Relaxed structures: amorphous Si89N11 at 2.512 g/cm³

A learned potential made each cell by melting and quenching, and DFT then relaxed it at 0 K.

A cell of the glass, at a fixed density (N12Si92), relaxed in r2SCAN+rVV10:
104
Lattice="12.2073 0 0 0 12.2073 0 0 0 12.2073" pbc="T T T"
Si 8.376 6.28 0.344
Si 1.87 10.218 0.285
Si 1.245 5.031 0.49
Si 5.985 10.94 0.629
Si 9.975 9.712 0.664
Si 12.2 9.11 1.049
Si 7.524 0.413 1.23
Si 8.134 4.107 1.248
Si 3.597 11.55 1.359
Si 11.37 4.92 1.48
Si 3.581 1.795 1.576
Si 8.491 8.152 1.699
Si 4.395 7.962 1.788
Si 4.368 5.539 1.93
Si 9.59 11.692 1.89
Si 2.501 3.903 2.048
Si 11.273 1.14 2.065
Si 6.417 9.154 2.077
Si 10.038 3.164 2.247
Si 6.321 4.536 2.621
Si 0.251 8.226 3.138
Si 5.083 2.678 3.192
Si 6.611 1.013 3.252
Si 11.172 6.317 3.333
Si 2.663 8.194 3.443
Si 3.332 10.591 3.456
Si 8.994 7.157 3.773
Si 0.448 1.393 4.031
Si 1.385 3.574 4.125
Si 9.324 10.818 4.121
Si 7.056 10.034 4.156
Si 3.94 6.236 4.253
Si 5.328 11.588 4.264
Si 9.134 3.553 4.389
Si 7.648 5.332 4.357
Si 1.666 11.727 4.697
N 4.422 2.927 4.814
Si 11.054 9.31 4.829
Si 7.84 1.743 5.073
Si 0.117 5.292 5.102
Si 3.301 4.188 5.244
N 4.764 0.21 5.683
Si 2.259 8.571 5.693
Si 9.467 0.246 5.813
Si 5.628 6.833 5.881
Si 11.486 1.412 6.034
Si 4.963 1.852 6.029
N 6.99 5.717 5.951
Si 9.381 8.079 5.961
Si 6.142 9.07 6.017
Si 0.558 10.148 6.059
N 6.629 2.101 6.289
Si 10.396 3.413 6.307
Si 3.282 11.784 6.34
N 11.451 4.776 6.544
Si 1.368 6.658 6.553
Si 3.966 9.655 6.711
N 9.47 6.675 7.031
Si 7.995 9.497 7.34
Si 3.219 5.228 7.401
Si 8.034 5.71 7.379
N 4.11 2.173 7.516
N 0.014 7.201 7.588
Si 10.947 6.027 7.652
N 0.327 10.151 7.818
Si 8.605 11.699 7.817
Si 0.598 1.43 7.987
Si 6.829 2.401 7.975
Si 8.796 3.528 7.991
Si 2.925 1.023 8.092
Si 4.734 6.885 8.053
Si 4.752 3.525 8.458
Si 0.307 8.594 8.628
Si 3.476 8.722 8.724
Si 0.044 11.529 8.892
Si 6.806 6.713 9.113
N 1.89 8.208 9.204
Si 7 0.396 9.338
Si 2.008 4.774 9.284
Si 0.262 3.311 9.378
Si 7.848 8.78 9.562
Si 10.081 11.634 9.598
Si 10.836 4.928 9.759
N 11.439 8.623 10
Si 9.386 3.224 10.183
Si 3.3 0.158 10.264
Si 4.275 10.188 10.285
Si 1.835 6.869 10.388
Si 9.947 9.456 10.465
Si 6.506 10.532 10.465
Si 3.675 3.738 10.632
Si 1.175 11.725 10.927
Si 10.065 1.194 11.11
Si 6.557 5.779 11.17
N 3.349 7.096 11.218
Si 7.456 3.665 11.319
Si 6.853 1.482 11.446
Si 12.098 7.681 11.386
Si 1.233 3.07 11.455
Si 4.464 1.729 11.601
Si 4.302 5.732 11.77
Si 10.558 6.021 11.793
Si 3.581 8.692 11.951
Si 0.005 1.208 12.113

A cell of the glass, at a fixed density (N10Si88), relaxed in r2SCAN+rVV10:
98
Lattice="11.9962 0 0 0 11.9962 0 0 0 11.9962" pbc="T T T"
N 6.028 3.255 0.156
Si 0.517 6.921 0.177
Si 5.657 11.926 0.469
Si 4.855 2.078 0.726
Si 6.174 4.833 0.933
Si 8.885 10.242 0.903
Si 0.617 10.537 1
Si 3.61 8.622 1.191
Si 7.705 0.196 1.34
Si 4.056 5.571 1.278
Si 8.026 8.103 1.255
Si 2.439 11.88 1.325
Si 10.765 1.555 1.661
Si 0.784 2.76 1.779
Si 9.5 4.654 1.762
Si 1.35 8.505 1.768
Si 11.561 5.692 1.935
N 4.355 7.2 1.855
Si 4.36 10.674 1.883
Si 10.187 7.636 1.951
Si 10.729 11.208 2.089
Si 4.205 2.387 2.896
Si 7.464 5.258 2.856
Si 2.174 1.348 3.075
Si 3.215 4.448 3.08
Si 9.563 2.869 3.212
Si 7.78 1.434 3.337
Si 7.185 7.544 3.322
Si 0.941 4.495 3.456
Si 4.893 7.329 3.532
Si 9.892 8.346 4.127
Si 1.513 8.418 4.219
Si 4.492 10.911 4.195
Si 10.431 10.737 4.367
Si 5.925 2.272 4.465
N 8.187 8.162 4.607
Si 3.764 8.805 4.786
Si 6.397 4.524 4.907
Si 4.248 5.47 4.854
Si 8.529 11.963 4.947
Si 1.022 6.283 4.994
Si 2.792 0.313 5.095
Si 0.248 2.803 5.114
Si 10.194 4.003 5.226
Si 10.744 6.383 5.176
Si 6.433 11.089 5.504
Si 11.819 0.42 5.57
N 1.353 11.564 5.688
Si 1.015 9.88 6.055
Si 7.92 7.869 6.329
Si 5.38 0.954 6.408
N 3.629 1.159 6.361
Si 7.363 2.854 6.56
Si 2.524 5.469 6.578
Si 6.914 5.858 6.828
Si 4.465 8.511 7.016
Si 8.74 1.031 7.072
Si 1.408 3.412 7.07
Si 10.106 7.563 7.077
Si 6.559 9.562 7.204
Si 9.603 3.327 7.382
Si 11.034 9.707 7.356
Si 10.733 0.048 7.652
Si 3.145 2.014 7.828
Si 2.379 9.144 7.755
Si 5.178 6.625 8.199
Si 1.712 6.959 8.227
Si 5.96 2.241 8.258
N 4.426 3.117 8.348
Si 11.589 4.029 8.422
Si 7.965 4.771 8.57
Si 11.471 6.371 8.552
Si 4.815 4.535 9.292
Si 6.94 10.095 9.463
Si 3.427 0.382 9.557
N 6.579 4.151 9.563
Si 10.845 9.406 9.712
Si 2.471 10.304 9.742
N 6.395 1.537 9.799
Si 11.191 0.669 9.925
Si 5.85 8.012 10.082
Si 5.665 11.967 10.12
Si 8.892 6.001 10.4
Si 11.592 3.033 10.502
Si 2.247 6.837 10.521
N 9.626 0.263 10.635
Si 10.822 7.275 10.583
Si 9.043 10.591 10.567
Si 6.918 2.891 10.727
Si 0.424 10.762 10.704
Si 3.704 8.634 10.874
N 8.558 2.774 11.141
Si 3.263 4.89 11.148
Si 9.653 4.081 11.486
Si 2.918 1.394 11.587
Si 1.605 3.263 11.625
Si 7.041 6.694 11.644
Si 9.134 1.327 11.906

A cell of the glass, at a fixed density (N12Si91), relaxed in r2SCAN+rVV10:
103
Lattice="12.1657 0 0 0 12.1657 0 0 0 12.1657" pbc="T T T"
Si 0.881 4.772 0.298
Si 5.686 11.743 0.257
Si 7.943 0.488 0.442
Si 11.927 6.742 0.505
Si 12.002 11.507 0.518
Si 7.753 2.778 0.679
Si 8.76 8.368 0.697
N 4.187 4.73 0.815
Si 9.651 4.149 0.873
N 6.653 5.907 1.006
Si 0.017 1.53 1.299
Si 2.368 1.792 1.39
Si 2.707 4.12 1.577
Si 5.686 4.661 1.718
N 6.443 3.075 1.826
Si 7.077 7.344 1.924
Si 5.545 10.299 2.131
N 5.805 8.535 2.158
Si 0.457 7.971 2.322
Si 2.635 8.727 2.274
Si 11.772 10.098 2.323
Si 9.531 9.683 2.5
Si 8.769 11.893 2.496
Si 10.652 4.489 2.95
Si 4.543 7.728 3.112
Si 6.24 2.124 3.325
Si 3.579 10.639 3.346
Si 2.854 0.685 3.373
Si 11.563 2.351 3.505
Si 6.723 11.797 3.5
Si 11.297 6.644 3.616
Si 4.917 5.481 3.71
Si 2.933 4.334 3.943
Si 9.57 1.297 4.115
Si 7.761 6.614 4.152
Si 4.156 2.337 4.325
Si 9.536 8.101 4.34
Si 12.083 10.964 4.428
Si 0.921 0.94 4.61
Si 9.071 4.648 4.661
N 4.793 8.183 4.778
Si 7.703 2.809 5.018
Si 4.399 9.743 5.419
Si 7.783 10.847 5.376
Si 0.295 6.926 5.55
Si 5.73 6.869 5.468
Si 10.085 11.6 5.481
Si 2.122 5.463 5.854
Si 0.587 9.248 5.852
Si 10.889 3.625 5.998
Si 7.954 0.857 6.243
Si 1.752 1.736 6.612
Si 4.076 2.365 6.625
Si 9.808 7.62 6.675
N 11.253 6.643 6.782
Si 2.589 9.746 6.822
Si 6.275 9.88 6.93
Si 7.153 4.231 7.05
N 10.786 11.601 7.09
Si 0.901 3.942 7.221
Si 3.989 6.268 7.166
Si 11.319 10.002 7.56
Si 2.344 11.87 7.701
Si 4.929 4.245 7.799
Si 8.223 6.22 7.753
N 9.947 8.953 7.798
Si 6.324 7.564 7.915
Si 4.366 0.637 8.136
Si 10.332 2.814 8.12
Si 11.747 5.856 8.237
Si 10.624 0.523 8.43
Si 3.116 8.121 8.423
Si 7.917 0.78 8.599
Si 6.147 11.482 8.619
Si 8.142 3.073 8.793
N 12.072 10.248 9.084
Si 1.865 3.315 9.33
Si 1.271 7.046 9.293
N 9.276 0.05 9.417
N 12.009 0.723 9.461
Si 9.596 8.487 9.467
Si 0.966 11.57 9.486
Si 9.79 6.146 9.596
Si 11.954 2.429 9.817
Si 3.646 1.834 9.955
Si 5.095 3.573 10.025
Si 5.624 6.954 10.266
Si 4.238 8.754 10.433
Si 2.049 5.261 10.533
Si 11.305 9.639 10.524
Si 5.899 10.348 10.59
Si 7.258 3.743 10.787
Si 8.023 9.472 10.907
Si 9.206 11.506 11.003
Si 0.708 8.158 11.213
Si 4.199 5.24 11.269
Si 7.324 5.972 11.534
N 10.789 10.995 11.518
Si 1.92 11.214 11.614
Si 3.584 0.661 11.954
Si 11.459 3.128 11.99
Si 9.672 6.285 11.963
Si 2.642 9.064 12.087

A cell of the glass, at a fixed density (N10Si87), relaxed in r2SCAN+rVV10:
97
Lattice="11.953 0 0 0 11.953 0 0 0 11.953" pbc="T T T"
Si 11.239 4.381 0.221
Si 11.736 6.686 0.215
Si 5.504 7.437 0.321
Si 9.564 11.245 0.263
Si 11.878 11.111 0.548
Si 6.697 0.753 0.663
N 0.754 3.533 0.67
N 0.481 0.774 1.019
Si 7.757 10.024 1.178
Si 8.894 1.172 1.414
Si 7.439 4.118 1.416
Si 8.721 7.879 1.385
Si 9.607 3.415 1.498
Si 3.626 6.876 1.565
Si 7.038 6.366 1.724
Si 3.784 4.58 1.804
Si 3.325 11.686 1.996
Si 1.566 4.104 2.157
Si 11.53 7.688 2.243
Si 5.083 1.191 2.383
Si 0.47 9.783 2.383
Si 1.256 0.695 2.615
N 9.857 7.869 2.732
Si 0.167 5.694 3.12
Si 2.618 9.956 3.298
Si 6.916 10.109 3.33
Si 4.703 3.296 3.476
Si 10.209 4.384 3.525
Si 9.484 0.373 3.559
Si 7.049 3.271 3.558
Si 3.644 7.97 3.664
Si 11.627 11.442 3.856
Si 1.61 2.56 3.982
Si 6.514 6.263 3.986
Si 5.814 11.948 4.217
Si 5.839 8.399 4.369
Si 9.78 8.26 4.454
Si 8.778 10.366 4.628
Si 8.276 4.924 4.709
Si 7.725 1.344 4.799
N 2.427 10.683 4.869
Si 4.751 5.044 5.013
Si 11.639 3.369 5.059
Si 0.79 6.11 5.247
Si 3.031 6.577 5.417
Si 3.794 11.561 5.522
Si 0.877 10.578 5.677
Si 11.849 8.324 5.764
Si 2.742 1.693 6.007
N 0.187 4.729 6.108
Si 8.584 7.304 6.399
Si 6.703 8.84 6.514
Si 7.989 3.875 6.748
Si 10.999 1.972 6.765
Si 8.008 10.815 6.832
Si 8.686 1.659 6.97
Si 5.717 4.389 7
Si 0.876 0.526 7.103
Si 4.48 10.177 7.246
Si 10.137 8.734 7.371
Si 3.981 2.982 7.611
Si 2.632 6.971 7.662
Si 0.287 4.499 7.809
Si 10.144 10.984 7.952
N 11.298 3.089 8.105
Si 8.504 5.632 8.127
Si 6.048 11.536 8.148
Si 0.312 7.426 8.307
Si 2.53 4.691 8.406
N 11.572 5.88 8.628
Si 6.288 5.974 8.654
Si 5.961 8.256 8.658
Si 3.672 8.692 8.807
Si 4.98 1.434 9.108
Si 8.775 1.434 9.375
Si 1.135 0.459 9.451
Si 10.912 8.912 9.605
Si 10.866 2.619 9.7
Si 10.211 5.585 9.679
Si 6.848 10.108 9.811
Si 8.951 11.099 9.977
N 0.259 1.737 10.367
Si 0.594 10.36 10.394
Si 3.275 0.667 10.504
Si 6.795 1.927 10.494
N 10.695 4.129 10.53
Si 3.05 5.238 10.563
Si 5.324 5.744 10.708
Si 2.508 9.119 10.787
Si 9.83 7.45 11.105
N 2.765 1.926 11.645
Si 6.015 3.706 11.602
Si 3.711 3.391 11.766
Si 2.047 7.017 11.751
Si 1.042 1.997 11.903
Si 5.869 9.737 11.865
Si 3.774 10.762 11.866

A cell of the glass, at a fixed density (N12Si91), relaxed in r2SCAN+rVV10:
103
Lattice="12.1657 0 0 0 12.1657 0 0 0 12.1657" pbc="T T T"
Si 11.456 11.084 0.024
Si 7.108 4.95 0.066
Si 3.41 6.26 0.079
Si 1.075 5.993 0.2
Si 6.605 1.385 0.33
Si 6.859 7.186 0.636
Si 4.653 8.092 0.822
Si 10.606 4.436 1.403
Si 4.784 0.372 1.486
Si 0.04 2.686 1.477
Si 2.367 2.86 1.483
Si 8.168 10.906 1.57
Si 3.811 4.721 1.825
Si 9.581 9.031 1.868
Si 11.774 0.354 2.009
Si 8.966 0.887 1.958
Si 6.108 3.966 1.955
Si 1.457 9.44 2.155
Si 12.11 6.064 2.344
Si 7.932 7.643 2.642
Si 6.072 11.102 2.74
Si 3.53 8.562 2.802
N 10.342 0.517 2.98
Si 3.145 1.24 2.971
Si 11.585 8.355 2.987
Si 1.572 11.636 2.975
Si 7.465 2.335 3.074
Si 9.285 3.933 3.267
Si 12.133 3.532 3.618
Si 3.454 6.369 3.595
N 0.555 5.162 3.765
Si 6.805 4.936 3.982
Si 8.869 6.066 4.131
Si 6.475 8.533 4.229
N 10.531 3.369 4.263
Si 4.679 10.019 4.277
Si 6.455 0.606 4.357
N 3.375 1.779 4.635
Si 10.25 0.277 4.698
N 0.582 2.451 4.805
Si 5.417 6.537 4.801
Si 1.736 5.621 4.994
Si 10.617 8.678 5.233
Si 1.69 10.994 5.191
Si 8.311 9.421 5.361
Si 11.101 2.282 5.46
Si 2.089 2.562 5.546
Si 8.186 11.764 5.532
Si 11.571 10.811 5.572
Si 4.62 1.092 5.736
Si 7.297 3.545 5.835
N 2.457 4.233 5.778
Si 8.407 5.532 6.441
Si 2.105 9.089 6.385
Si 2.784 0.126 6.847
Si 1.199 7.056 6.936
Si 5.364 2.981 6.994
Si 4.916 6.492 7.019
N 1.976 1.697 7.051
Si 3.587 4.519 7.098
Si 11.095 7.619 7.332
Si 4.067 8.598 7.444
Si 7.724 9.066 7.545
Si 8.703 2.527 7.56
Si 10.969 3.158 7.568
Si 10.357 5.423 7.731
Si 11.808 11.644 7.705
Si 8.317 0.255 7.772
Si 7.11 6.853 7.831
Si 0.557 1.614 8.101
Si 1.356 10.238 8.319
N 2.673 11.423 8.373
Si 5.744 9.701 8.604
Si 6.861 3.413 8.766
Si 2.74 7.371 8.913
Si 9.606 9.144 8.908
N 5.35 11.358 8.936
Si 10.007 11.474 9
Si 2.675 4.086 9.212
Si 6.763 0.061 9.478
Si 3.829 11.986 9.484
N 7.326 6.628 9.566
Si 3.765 2.127 9.911
Si 6.329 5.277 10.043
Si 10.753 5.404 10.054
Si 4.001 5.745 10.091
Si 1.276 8.715 10.136
N 6.012 8.99 10.191
Si 6.006 2.068 10.395
Si 0.5 1.885 10.459
N 9.011 8.721 10.531
Si 0.659 4.29 10.57
Si 7.41 7.998 10.645
Si 10.666 0.629 10.804
Si 11.762 7.35 11.083
Si 5.343 9.864 11.582
Si 2.477 1.532 11.713
Si 9.328 4.316 11.673
Si 7.113 11.395 11.71
Si 10.211 8.949 11.828
Si 3.368 11.471 11.876
Si 9.113 1.923 12.032
Si 1.455 10.087 12.053

A cell of the glass, at a fixed density (N10Si87), relaxed in r2SCAN+rVV10:
97
Lattice="11.953 0 0 0 11.953 0 0 0 11.953" pbc="T T T"
Si 8.536 6.771 0.113
Si 4.18 1.03 0.191
Si 6.114 7.759 0.312
Si 4.748 3.286 0.463
Si 11.89 5.546 0.486
Si 3.752 8.365 0.494
Si 0.294 9.165 0.769
Si 7.024 3.172 0.888
Si 1.383 3.727 0.931
Si 0.659 1.515 0.951
Si 10.343 1.358 1.053
Si 10.458 10.798 1.174
Si 8.233 10.17 1.263
Si 6.466 11.698 1.477
Si 3.527 6.542 2.047
Si 11.54 7.283 1.986
Si 2.338 9.527 1.988
Si 3.333 4.234 2.139
Si 9.312 7.097 2.303
Si 3.842 0.222 2.369
Si 5.836 6.577 2.358
N 5.159 11.034 2.477
N 2.463 11.159 2.493
Si 7.091 4.655 2.643
Si 6.926 1.708 2.66
Si 10.346 2.874 2.849
Si 1.035 0.102 2.858
Si 9.313 4.942 3.161
Si 11.222 10.663 3.349
Si 7.939 10.134 3.633
Si 2.475 7.864 3.696
Si 8.744 1.852 4.112
Si 0.444 6.854 4.093
Si 5.72 10.697 4.094
Si 5.952 3.307 4.196
Si 3.687 1.714 4.291
Si 0.14 2.9 4.326
Si 8.422 8.006 4.288
Si 9.474 11.672 4.414
Si 6.283 7.191 4.504
Si 3.694 4.058 4.557
Si 1.517 1.149 4.813
Si 1.35 4.793 4.991
Si 11.518 9.095 5.19
Si 9.734 5.252 5.444
Si 5.169 8.952 5.471
Si 4.98 0.319 5.632
Si 7.5 2.655 5.903
Si 9.967 7.487 5.972
Si 3.048 8.186 5.955
Si 11.208 3.69 6.272
Si 10.087 10.74 6.411
Si 6.229 6.041 6.494
N 0.784 4.534 6.644
Si 1.275 9.472 6.696
Si 1.4 11.758 6.673
Si 6.836 0.69 6.946
Si 8.019 4.681 6.868
Si 4.309 4.79 6.917
Si 6.42 9.055 7.44
Si 3.608 11.666 7.39
N 6.788 7.33 7.603
Si 8.102 10.69 7.595
Si 11.328 0.265 7.695
Si 2.92 6.588 7.727
Si 0.89 5.363 8.144
Si 10.575 2.52 8.242
Si 10.594 7.608 8.341
N 8.451 5.164 8.516
N 11.234 5.978 8.528
Si 3.11 1.628 8.586
Si 4.739 3.271 8.708
Si 4.685 10.088 8.815
Si 0.377 9.068 8.897
Si 6.386 1.558 9.021
Si 7.464 6.557 9.035
Si 0.927 2.461 9.162
Si 10.06 4.816 9.151
N 1.219 4.173 9.396
Si 3.923 7.931 9.474
Si 8.66 1.687 9.577
Si 11.328 11.077 9.734
Si 8.95 11.29 9.758
Si 8.933 7.988 10.107
Si 5.962 11.465 10.324
Si 3.041 0.066 10.371
Si 5.559 6.487 10.382
Si 4.279 4.596 10.579
Si 0.84 0.668 10.774
Si 1.949 4.802 10.837
Si 1.234 7.961 10.878
N 2.948 8.199 10.896
Si 7.565 9.691 11.017
N 1.032 6.257 11.225
Si 9.84 4.847 11.479
Si 8.964 2.672 11.654
N 5.711 0.128 11.921
